Relaxed structures from a DFT study of an O vacancy near the interface of amorphous Al2O3 on amorphous InGa3Zn2O8

They can include metastable forms and reference structures, such as a clean host or a free molecule. Learned potentials proposed many of the starting structures, and made any amorphous part.

A reaction's end (Al52Ga30H2In10O157Zn20), relaxed in r2SCAN:
271
Lattice="11 0 0 0 11 0 0 0 25.3497" pbc="T T T"
Ga 8.359 3.9 0.233
O 7.865 9.369 0.234
O 0.283 9.901 0.282
In 2.508 3.898 0.428
Zn 7.566 0.324 0.713
Zn 3.604 0.68 0.683
O 5.614 7.187 0.751
Ga 9.584 9.083 0.935
Ga 5.537 5.225 0.957
Ga 3.424 7.332 1.005
O 5.783 3.183 1.205
O 3.679 5.462 1.159
O 8.94 5.458 1.165
O 1.506 7.721 1.201
In 10.974 6.184 1.258
O 8.97 2.815 1.616
O 2.986 2.292 1.675
Zn 10.916 2.864 1.694
O 3.293 10.105 1.726
O 0.361 0.984 1.758
Zn 1.444 9.705 1.898
O 8.984 10.549 2.139
O 6.269 0.337 2.174
O 0.777 4.457 2.328
O 9.862 7.79 2.339
Ga 6.033 2.081 2.613
O 6.006 5.492 2.795
Zn 8.302 6.395 2.782
O 3.921 7.821 2.774
O 7.254 7.99 3.112
Ga 10.294 0.372 3.155
Zn 8.679 3.669 3.281
Ga 5.614 7.274 3.299
Ga 3.85 9.859 3.448
Ga 2.816 2.006 3.454
In 7.285 10.005 3.47
O 0.383 9.829 3.6
O 7.274 2.429 3.94
O 4.644 2.525 3.861
Zn 4.773 4.558 3.896
O 0.961 6.715 3.869
Ga 10.721 8.067 3.963
O 2.861 0.34 4.127
Ga 1.269 4.81 4.075
O 10.013 1.848 4.274
O 8.715 5.228 4.315
Zn 2.808 7.131 4.33
O 5.416 9.783 4.404
O 1.749 2.94 4.579
O 3.112 5.199 4.672
O 8.657 10.667 4.935
O 2.95 8.913 5.039
O 5.136 7.222 5.132
Zn 1.603 10.346 5.13
Ga 8.319 1.512 5.206
Ga 5.49 2.438 5.558
O 5.905 4.245 5.612
O 10.065 8.001 5.648
O 0.535 4.703 5.824
Zn 10.711 2.912 5.851
Ga 4.621 8.852 5.968
O 6.664 1.148 6.129
In 7.815 4.976 6.232
Zn 4.815 5.848 6.375
O 8.773 2.854 6.485
In 2.447 3.853 6.524
Zn 10.771 6.326 6.61
O 4.044 2.414 6.729
In 9.129 9.559 6.696
O 0.583 10.302 6.709
O 4.542 10.443 7.005
O 7.095 9.151 7.211
O 0.952 2.471 7.442
Ga 6.324 10.802 7.385
O 9.216 5.722 7.486
O 1.369 7.055 7.475
O 6.326 6.025 7.603
O 3.667 5.075 7.73
Zn 1.509 0.613 7.761
O 4.234 8.043 7.773
Ga 0.876 8.748 7.776
O 8.842 0.244 8.075
Ga 4.444 1.897 8.441
In 8.034 2.209 8.454
O 10.132 8.848 8.468
O 6.122 1.143 8.708
Zn 2.931 6.71 8.662
Ga 3.87 9.768 8.681
In 6.207 7.803 8.765
O 3.138 0.726 8.901
Ga 5.452 4.813 8.896
O 2.046 9.486 8.945
O 7.134 3.998 8.983
Ga 0.357 2.756 9.214
Zn 8.823 5.146 9.267
O 9.63 3.22 9.524
O 5.493 9.669 9.65
O 0.244 0.881 9.695
O 4.513 3.273 9.653
O 1.631 3.944 9.811
Ga 9.586 10.936 9.778
O 4.92 6.276 9.928
O 7.864 7.225 9.918
Ga 9.582 7.879 9.929
O 10.278 6.239 10.266
Zn 1.89 0.042 10.363
Zn 6.285 0.235 10.568
O 8.2 0.993 10.571
O 2.347 6.926 10.709
Ga 3.092 3.305 10.804
O 9.84 9.479 10.969
In 0.884 5.401 11.233
O 2.982 9.836 11.352
O 2.408 1.752 11.543
In 9.101 2.625 11.649
Ga 4.224 6.438 11.664
Zn 7.583 6.359 11.668
O 5.261 1.066 12.012
O 10.927 3.593 12.006
O 8.017 4.48 12.009
O 3.446 4.682 11.999
Ga 2.168 8.358 11.963
O 5.892 7.02 12.348
Zn 3.64 0.203 12.544
O 10.243 1.108 12.827
Ga 1.037 1.563 12.829
H 9.636 5.806 12.788
O 8.314 8.036 12.847
Ga 9.791 9.156 12.829
H 9.504 6.517 12.95
O 0.557 8.273 12.963
O 3.398 7.495 13.065
Ga 6.109 1.876 13.386
O 0.873 5.544 13.377
O 1.922 0.06 13.523
Ga 6.584 8.349 13.474
O 7.963 2.224 13.61
O 5.845 3.698 13.618
Al 7.626 4.117 13.688
Al 10.979 4.05 13.776
Zn 3.972 4.191 13.751
O 6.44 10.14 13.763
O 1.274 2.845 14.084
Al 0.741 7.025 14.273
O 9.72 10.057 14.429
Ga 9.437 0.987 14.591
O 7.507 5.593 14.718
Al 3.719 7.529 14.873
O 4.184 5.732 15.035
O 5.482 1.41 15.117
O 5.777 7.637 15.074
O 3.384 9.337 15.123
Al 2.017 10.496 15.168
O 10.322 7.292 15.257
Al 6.445 10.902 15.321
O 2.071 6.855 15.376
O 3.275 3.462 15.523
Al 5.878 5.807 15.594
Al 8.764 6.513 15.698
O 8.058 0.414 15.881
O 10.551 1.921 15.897
Al 1.496 2.533 15.852
Al 2.542 5.167 15.911
Al 9.981 9.004 15.907
O 2.328 0.977 16.056
O 8.3 8.243 16.071
O 0.692 9.673 16.056
Al 4.792 2.739 16.17
O 0.868 4.286 16.168
Al 9.918 3.587 16.426
O 5.863 4.146 16.446
O 5.768 9.832 16.517
Al 6.626 8.241 16.715
O 9.053 5.179 16.847
Al 4.104 9.393 16.761
O 8.175 2.88 16.945
O 4.125 7.676 17.025
O 6.775 6.388 17.121
Al 7.392 4.423 17.329
Al 8.054 1.223 17.472
O 4.388 1.979 17.671
O 2.721 5.324 17.652
O 2.943 10.218 17.671
O 1.621 2.539 17.829
Al 1.188 9.631 17.796
Al 2.762 1.044 17.942
O 10.279 9.117 18.136
O 10.372 3.469 18.248
Al 2.962 7.002 18.169
O 1.492 7.967 18.249
O 6.621 0.628 18.318
Al 1.27 4.356 18.265
O 6.929 8.55 18.444
O 9.443 0.816 18.491
O 0.967 0.212 18.62
Al 0.006 1.814 18.586
O 0.197 5.742 18.58
Al 7.339 6.846 18.908
Al 9.556 5.06 18.99
Al 10.841 7.442 18.963
O 7.607 4.794 19.051
O 9.081 6.867 19.075
Al 5.23 1.574 19.214
Al 6.471 10.078 19.375
Al 9.548 10.249 19.361
O 3.501 0.946 19.68
O 4.824 9.363 19.662
O 3.553 6.829 19.802
O 6.062 2.929 20.127
O 1.952 4.265 20.053
O 6.05 6.45 20.066
O 8.046 10.065 20.23
O 0.546 1.898 20.296
Al 1.066 0.151 20.507
Al 6.229 4.715 20.519
O 5.822 0.479 20.621
O 2.192 9.747 20.601
O 9.867 4.712 20.704
O 0.275 7.496 20.687
Al 4.999 7.837 20.651
Al 3.869 10.476 20.686
Al 3.019 5.498 20.808
O 10.517 10.331 20.801
Al 1.397 3.058 21.242
O 4.453 4.611 21.381
Al 6.659 1.834 21.484
Al 1.821 8.152 21.544
Al 0.138 5.833 21.56
O 6.343 8.563 21.639
O 1.899 6.257 21.938
O 3.685 8.22 21.901
Al 7.695 9.564 21.9
O 8.336 2.352 21.983
O 7.266 4.894 22.03
Al 8.947 4.218 22.162
O 1.103 0.388 22.302
O 2.772 2.455 22.251
O 0.516 4.002 22.409
O 4.012 10.942 22.488
Al 10.711 10.173 22.615
Al 4.21 3.407 22.664
O 9.181 9.056 22.738
O 5.707 2.475 22.844
O 9.87 6.039 22.792
O 7.193 0.096 22.86
O 0.9 8.819 23.049
Al 2.576 0.834 23.054
Al 8.525 1.355 23.468
Al 6.647 5.772 23.451
O 5.07 6.385 23.453
Al 4.289 7.913 23.497
Al 5.466 10.802 23.537
Al 9.319 7.475 23.569
O 10.027 0.479 23.89
O 9.32 3.773 23.95
Al 0.086 3.983 24.08
O 7.65 7.109 24.061
O 5.455 9.144 24.167
O 4.099 3.496 24.427
O 2.957 8.018 24.649
O 2.162 0.57 24.71
Al 5.758 2.604 24.767
O 6.691 4.576 24.828
Al 1.128 8.386 24.792
O 5.173 0.874 24.903
O 7.583 1.919 24.871
O 0.967 5.181 25.01
O 10.335 7.705 25.008
O 0.557 2.608 25.09
Al 6.65 8.196 25.087
Al 0.449 0.759 25.236

A reaction's end (Al52Ga30H2In10O157Zn20), relaxed in r2SCAN:
271
Lattice="11 0 0 0 11 0 0 0 25.3497" pbc="T T T"
O 7.86 9.369 0.23
Ga 8.356 3.92 0.253
O 0.274 9.899 0.288
In 2.511 3.896 0.425
Zn 7.545 0.318 0.732
Zn 3.589 0.677 0.68
O 5.61 7.186 0.751
Ga 9.574 9.083 0.941
Ga 5.536 5.229 0.968
Ga 3.419 7.332 1.008
O 5.78 3.186 1.212
O 3.676 5.461 1.158
O 8.923 5.476 1.193
O 1.5 7.719 1.2
In 10.964 6.188 1.268
O 8.958 2.835 1.637
O 2.975 2.291 1.677
Zn 10.907 2.867 1.701
O 3.276 10.105 1.728
O 0.341 0.985 1.757
Zn 1.429 9.692 1.906
O 6.255 0.349 2.2
O 8.96 10.546 2.151
O 0.754 4.462 2.348
O 9.848 7.794 2.345
Ga 6.023 2.096 2.632
O 5.989 5.503 2.811
Zn 8.289 6.4 2.826
O 3.903 7.819 2.78
O 7.235 7.996 3.137
Ga 10.273 0.378 3.153
Zn 8.67 3.691 3.306
Ga 5.594 7.284 3.324
Ga 2.804 2.024 3.46
Ga 3.828 9.867 3.452
In 7.263 10.011 3.499
O 0.357 9.83 3.596
O 4.628 2.548 3.875
Zn 4.752 4.582 3.918
O 0.93 6.72 3.887
O 7.257 2.456 3.96
Ga 10.691 8.076 3.981
O 2.845 0.355 4.124
Ga 1.24 4.815 4.097
O 9.994 1.851 4.275
Zn 2.778 7.14 4.343
O 8.689 5.234 4.371
O 5.386 9.786 4.417
O 1.731 2.942 4.594
O 3.083 5.205 4.693
O 2.91 8.932 5.035
O 8.63 10.683 4.957
O 5.086 7.235 5.149
Zn 1.57 10.378 5.117
Ga 8.299 1.526 5.217
Ga 5.468 2.467 5.578
O 5.882 4.274 5.641
O 10.008 8.003 5.655
O 0.503 4.691 5.847
Zn 10.704 2.886 5.86
Ga 4.57 8.867 5.984
O 6.638 1.172 6.14
In 7.789 4.969 6.308
Zn 4.777 5.869 6.401
O 8.773 2.837 6.518
In 2.421 3.856 6.545
Zn 10.718 6.323 6.609
In 9.102 9.583 6.725
O 0.505 10.324 6.663
O 4.029 2.438 6.756
O 4.489 10.469 7.006
O 7.053 9.186 7.196
O 1.353 7.067 7.397
Ga 6.269 10.823 7.378
O 0.931 2.436 7.464
O 9.199 5.723 7.564
O 6.283 6.074 7.634
Ga 0.852 8.751 7.705
Zn 1.516 0.568 7.761
O 3.628 5.094 7.759
O 4.171 8.068 7.792
O 8.837 0.231 8.156
Ga 4.439 1.931 8.473
In 8.015 2.188 8.488
O 10.142 8.824 8.456
O 6.104 1.148 8.725
Zn 2.852 6.718 8.686
Ga 3.826 9.806 8.693
In 6.158 7.854 8.771
O 1.98 9.617 8.826
O 3.127 0.78 8.941
O 7.088 4.001 8.874
Ga 5.409 4.852 8.908
Ga 0.303 2.728 9.215
Zn 8.777 5.083 9.323
O 9.59 3.209 9.589
O 5.438 9.693 9.65
O 4.487 3.312 9.68
O 0.185 0.905 9.802
O 1.517 3.951 9.852
Ga 9.559 7.921 9.914
Ga 9.542 10.958 9.879
O 4.866 6.313 9.96
O 7.794 7.49 9.968
Zn 1.851 0.084 10.372
O 10.023 6.245 10.477
O 2.022 6.968 10.537
Zn 6.282 0.199 10.581
O 8.164 1.011 10.646
Ga 3.028 3.352 10.786
O 9.823 9.48 11.036
In 0.758 5.41 11.267
O 2.923 9.812 11.281
O 2.358 1.791 11.548
Zn 7.888 6.459 11.652
In 9.052 2.659 11.759
Ga 4.445 6.362 11.76
Ga 2.176 8.274 11.839
O 7.922 4.552 11.851
O 3.374 4.757 11.94
O 5.21 0.944 12.017
O 10.808 3.686 12.198
O 6.086 6.925 12.393
Zn 3.577 0.137 12.521
Ga 1.006 1.587 12.847
O 3.488 7.495 12.943
Ga 9.88 9.071 12.891
O 10.201 1.152 13.001
O 8.532 7.798 13.048
O 0.631 8.27 12.952
Ga 5.996 1.89 13.325
O 5.505 3.682 13.421
Al 7.197 4.237 13.405
O 1.073 5.59 13.372
O 1.89 0.063 13.519
O 7.752 2.473 13.471
Ga 6.748 8.245 13.545
Zn 3.652 4.147 13.725
O 6.645 10.05 13.723
Al 0.096 4.198 13.955
O 1.347 2.852 14.073
H 9.755 5.474 14.05
Al 0.819 7.064 14.275
O 9.807 9.958 14.508
O 7.359 5.508 14.624
H 9.745 3.451 14.713
Ga 9.687 0.82 14.789
Al 3.78 7.534 14.786
O 4.161 5.712 14.985
O 5.517 1.37 15.077
O 5.756 7.606 15.057
O 3.465 9.351 15.066
Al 2.082 10.498 15.162
Al 6.541 10.875 15.247
Al 8.946 6.377 15.277
O 2.152 6.934 15.369
O 10.508 7.322 15.369
O 3.259 3.477 15.579
Al 5.837 5.773 15.6
O 8.131 0.442 15.857
Al 1.567 2.549 15.852
O 0.796 4.34 15.901
Al 2.529 5.222 15.897
O 8.331 8.083 15.935
O 2.419 0.992 16.035
Al 10.039 8.909 16.025
O 10.708 1.818 16.107
Al 4.805 2.709 16.133
O 0.771 9.7 16.071
Al 9.916 3.537 16.442
O 5.886 4.089 16.382
O 5.868 9.798 16.45
O 9.05 5.151 16.639
Al 6.709 8.168 16.659
Al 4.195 9.377 16.711
O 8.215 2.861 16.98
O 4.154 7.678 17.046
O 6.696 6.332 17.136
Al 7.435 4.452 17.231
Al 8.068 1.213 17.479
O 2.661 5.335 17.638
O 3.042 10.218 17.637
O 4.44 1.972 17.656
O 1.681 2.603 17.787
Al 1.296 9.635 17.772
Al 2.824 1.048 17.914
O 10.262 9.098 18.063
O 10.423 3.488 18.231
Al 2.984 7.009 18.168
O 6.642 0.597 18.304
O 1.51 7.976 18.265
Al 1.305 4.35 18.385
O 6.989 8.529 18.391
O 9.465 0.79 18.479
Al 0.038 1.789 18.47
O 1.036 0.217 18.565
O 0.214 5.728 18.598
Al 7.354 6.804 18.855
Al 10.852 7.432 18.944
O 7.658 4.782 18.988
Al 9.567 5.049 19.009
O 9.1 6.85 19.061
Al 5.269 1.566 19.203
Al 6.502 10.04 19.331
Al 9.554 10.22 19.331
O 3.536 0.947 19.659
O 4.866 9.34 19.662
O 3.572 6.801 19.801
O 6.099 2.919 20.125
O 1.978 4.255 20.101
O 6.082 6.431 20.051
O 0.577 1.901 20.216
O 8.059 10.037 20.218
Al 1.091 0.158 20.461
Al 6.255 4.703 20.51
O 5.84 0.468 20.613
O 2.226 9.757 20.584
O 9.881 4.7 20.715
O 0.289 7.498 20.674
Al 5.026 7.814 20.65
Al 3.914 10.481 20.669
Al 3.042 5.5 20.845
O 10.552 10.308 20.75
Al 1.386 3.021 21.255
O 4.476 4.599 21.39
Al 6.674 1.819 21.49
Al 1.834 8.161 21.533
Al 0.142 5.841 21.559
O 6.359 8.529 21.655
O 1.899 6.258 21.949
O 3.695 8.202 21.892
Al 7.698 9.551 21.891
O 8.349 2.342 22
O 7.28 4.885 22.029
O 2.78 2.443 22.248
Al 8.961 4.208 22.177
O 1.1 0.413 22.259
O 0.506 3.97 22.42
O 4.021 10.934 22.482
Al 10.723 10.178 22.581
Al 4.221 3.389 22.664
O 9.195 9.057 22.718
O 5.716 2.457 22.848
O 9.879 6.046 22.789
O 7.195 0.084 22.856
Al 2.575 0.817 23.038
O 0.915 8.838 23.039
Al 6.652 5.767 23.448
Al 8.523 1.334 23.479
O 5.074 6.38 23.453
Al 4.29 7.907 23.496
Al 5.467 10.799 23.543
Al 9.321 7.48 23.564
O 10.038 0.472 23.874
O 9.318 3.793 23.973
Al 0.085 3.976 24.093
O 7.654 7.107 24.06
O 5.452 9.14 24.168
O 4.103 3.485 24.426
O 2.954 8.013 24.646
O 2.152 0.555 24.694
Al 5.763 2.598 24.776
O 6.69 4.576 24.833
Al 1.124 8.391 24.789
O 5.171 0.867 24.912
O 7.586 1.903 24.881
O 0.963 5.174 25.023
O 10.335 7.707 25.004
O 0.554 2.6 25.099
Al 6.648 8.19 25.085
Al 0.444 0.753 25.236

A reaction's end (Al52Ga30H2In10O157Zn20), relaxed in r2SCAN:
271
Lattice="11 0 0 0 11 0 0 0 25.3497" pbc="T T T"
Ga 8.361 3.941 0.241
O 7.894 9.408 0.184
O 0.298 9.926 0.271
In 2.507 3.918 0.47
O 5.566 7.19 0.582
Zn 7.618 0.367 0.743
Zn 3.627 0.678 0.727
Ga 9.599 9.114 0.926
Ga 5.537 5.246 0.96
Ga 3.462 7.371 0.99
O 3.684 5.49 1.139
O 8.966 5.506 1.099
O 5.824 3.226 1.206
O 1.542 7.752 1.176
In 0.016 6.213 1.289
O 8.985 2.849 1.595
O 3.022 2.298 1.673
Zn 10.922 2.861 1.745
O 3.317 10.057 1.685
O 0.366 0.985 1.794
Zn 1.45 9.734 1.909
O 8.997 10.582 2.105
O 6.276 0.377 2.164
O 0.837 4.451 2.289
O 9.864 7.817 2.307
Ga 6.043 2.118 2.626
Zn 8.295 6.421 2.729
O 6.016 5.547 2.774
O 3.96 7.808 2.768
O 7.239 8.038 2.963
Ga 10.27 0.38 3.207
Zn 8.73 3.677 3.296
Ga 5.643 7.311 3.372
Ga 3.87 9.843 3.418
Ga 2.836 2.025 3.459
In 7.298 10.035 3.458
O 0.382 9.832 3.588
O 0.939 6.716 3.777
O 7.289 2.49 3.923
O 4.651 2.563 3.856
Zn 4.787 4.603 3.902
Ga 10.705 8.075 3.948
O 2.884 0.334 4.072
Ga 1.278 4.813 4.056
O 9.994 1.939 4.237
O 8.725 5.285 4.268
Zn 2.773 7.146 4.295
O 5.438 9.743 4.362
O 1.759 2.961 4.565
O 3.107 5.241 4.657
O 8.725 10.73 4.862
O 2.978 8.908 5.007
Zn 1.632 10.345 5.094
Ga 8.3 1.562 5.205
O 5.227 7.221 5.181
Ga 5.466 2.467 5.572
O 5.891 4.277 5.604
O 10.018 8.006 5.61
Zn 10.684 2.94 5.845
O 0.503 4.729 5.783
Ga 4.654 8.86 5.959
O 6.637 1.138 6.058
In 7.812 5.033 6.176
Zn 4.806 5.857 6.417
O 8.729 2.909 6.497
In 2.425 3.905 6.526
Zn 10.736 6.347 6.575
O 4.008 2.441 6.719
In 9.105 9.594 6.66
O 0.578 10.326 6.653
O 4.535 10.464 6.964
O 7.054 9.165 7.124
O 0.93 2.478 7.392
O 1.353 7.063 7.4
Ga 6.323 10.835 7.373
O 9.182 5.777 7.492
Zn 1.593 0.647 7.601
O 6.327 5.988 7.659
O 4.221 8.046 7.741
Ga 0.871 8.762 7.706
O 3.644 5.1 7.761
O 8.752 0.259 8.077
Ga 4.41 1.933 8.437
O 10.132 8.851 8.405
In 7.996 2.273 8.482
Ga 3.855 9.791 8.631
O 6.097 1.195 8.677
Zn 2.88 6.742 8.655
In 6.174 7.84 8.716
O 3.107 0.74 8.854
O 2.042 9.475 8.884
Ga 5.427 4.835 8.96
Ga 0.332 2.71 9.149
O 7.103 4.022 9.22
Zn 8.745 5.146 9.228
O 9.646 3.275 9.556
O 5.467 9.709 9.601
O 0.172 0.9 9.737
O 4.469 3.287 9.677
O 1.556 3.925 9.818
Ga 9.514 7.932 9.839
Ga 9.515 10.98 9.781
O 4.854 6.323 9.959
O 7.762 7.448 9.966
Zn 1.819 0.001 10.255
O 9.986 6.261 10.436
Zn 6.281 0.242 10.522
O 8.163 1.058 10.605
O 2.104 6.946 10.573
Ga 3.027 3.311 10.798
O 9.79 9.491 10.944
In 0.736 5.426 11.093
O 2.914 9.833 11.297
O 2.394 1.699 11.493
In 9.152 2.683 11.629
Zn 7.838 6.416 11.632
Ga 4.375 6.357 11.73
Ga 2.138 8.31 11.829
O 5.273 0.959 12.046
O 3.407 4.69 12.009
O 8.174 4.55 12.122
O 10.974 3.625 12.183
O 6.042 6.833 12.447
Zn 3.59 0.166 12.476
O 10.214 1.15 12.819
Ga 1.036 1.454 12.769
Ga 9.818 9.106 12.757
O 3.474 7.531 12.927
O 8.461 7.845 12.99
O 0.596 8.366 12.984
O 0.903 5.73 13.22
Ga 6.099 1.791 13.394
O 5.662 3.604 13.514
Ga 6.689 8.248 13.489
O 1.906 0.002 13.56
Al 7.312 4.168 13.555
O 7.923 2.349 13.7
Zn 3.796 4.02 13.738
H 9.64 4.688 13.697
Al 0.599 4.12 13.776
O 6.541 10.043 13.787
O 1.644 2.719 13.957
Al 0.744 7.108 14.25
O 9.672 10.065 14.341
H 9.77 4.635 14.447
Ga 9.332 0.989 14.501
O 7.418 5.529 14.698
Al 3.741 7.559 14.71
O 4.155 5.728 14.955
O 5.758 7.614 15.093
O 5.508 1.363 15.155
O 10.285 7.239 15.229
O 3.391 9.314 15.155
Al 1.989 10.464 15.209
O 2.11 6.948 15.321
Al 6.454 10.828 15.325
O 10.408 2.201 15.598
O 3.319 3.458 15.633
O 0.961 4.401 15.589
Al 5.819 5.807 15.594
Al 8.682 6.5 15.676
Al 9.927 8.983 15.744
Al 1.609 2.618 15.794
O 8.061 0.367 15.902
Al 2.585 5.26 15.857
O 2.204 0.983 16.112
O 8.277 8.238 16.081
O 0.605 9.65 16.085
Al 4.813 2.684 16.218
O 5.805 4.153 16.455
O 5.763 9.799 16.54
O 9.003 5.008 16.634
Al 9.625 3.35 16.661
Al 6.591 8.214 16.773
Al 4.105 9.339 16.799
O 7.965 2.765 17.053
O 6.845 6.343 17.103
O 4.255 7.644 17.152
Al 7.319 4.417 17.342
Al 7.965 1.083 17.541
O 2.72 5.342 17.614
O 2.881 10.172 17.626
O 4.349 1.918 17.709
O 1.52 2.693 17.771
Al 1.135 9.583 17.84
Al 2.716 0.987 17.954
Al 3.026 7.001 18.215
O 1.519 7.892 18.23
O 10.16 3.358 18.333
O 10.369 9.072 18.341
O 6.564 0.505 18.391
O 9.467 0.766 18.438
Al 1.486 4.388 18.48
O 6.967 8.489 18.499
O 0.993 0.267 18.609
O 0.223 5.6 18.585
Al 10.989 1.818 18.662
Al 7.38 6.792 18.938
O 9.135 6.766 19.023
Al 10.888 7.364 18.982
O 7.636 4.764 19.053
Al 9.576 4.972 19.097
Al 5.201 1.479 19.26
Al 9.59 10.251 19.417
Al 6.458 9.95 19.539
O 4.751 9.313 19.596
O 3.439 0.88 19.709
O 3.57 6.77 19.853
O 6.073 2.857 20.135
O 6.064 6.393 20.068
O 2.067 4.262 20.17
O 0.604 1.946 20.314
O 8.093 10.159 20.258
Al 1.124 0.179 20.526
Al 6.225 4.652 20.553
Al 5.009 7.805 20.625
O 2.141 9.706 20.567
O 5.765 0.412 20.675
O 0.313 7.4 20.704
Al 3.845 10.378 20.73
O 9.92 4.671 20.783
O 10.547 10.421 20.844
Al 3.094 5.517 20.965
Al 1.453 3.038 21.34
O 4.503 4.553 21.414
O 6.408 8.686 21.387
Al 6.68 1.752 21.512
Al 1.816 8.161 21.571
Al 0.188 5.804 21.675
O 3.713 8.322 21.861
Al 7.747 9.623 21.918
O 8.352 2.356 21.959
O 7.282 4.885 22.029
O 1.955 6.295 22.042
Al 8.931 4.187 22.19
O 1.158 0.425 22.308
O 2.824 2.44 22.3
O 0.606 4.037 22.468
O 4.006 10.925 22.514
Al 10.739 10.228 22.647
Al 4.26 3.372 22.709
O 9.215 9.073 22.734
O 7.216 0.151 22.836
O 9.878 6.027 22.845
O 5.736 2.433 22.861
O 0.915 8.853 23.043
Al 2.612 0.83 23.111
O 5.103 6.465 23.192
Al 6.648 5.804 23.428
Al 8.582 1.449 23.497
Al 4.306 7.962 23.472
Al 5.484 10.86 23.535
Al 9.34 7.493 23.586
O 10.057 0.522 23.888
O 9.339 3.694 23.935
O 7.648 7.155 24.003
Al 0.098 3.988 24.127
O 5.528 9.17 24.06
O 4.136 3.525 24.449
O 2.982 8.048 24.613
O 2.176 0.572 24.749
Al 5.776 2.612 24.801
O 6.698 4.62 24.799
Al 1.149 8.414 24.798
O 5.166 0.892 24.912
O 7.583 1.941 24.877
O 0.973 5.206 25.015
O 10.364 7.735 24.999
O 0.583 2.616 25.115
Al 6.678 8.24 25.061
Al 0.474 0.778 25.287
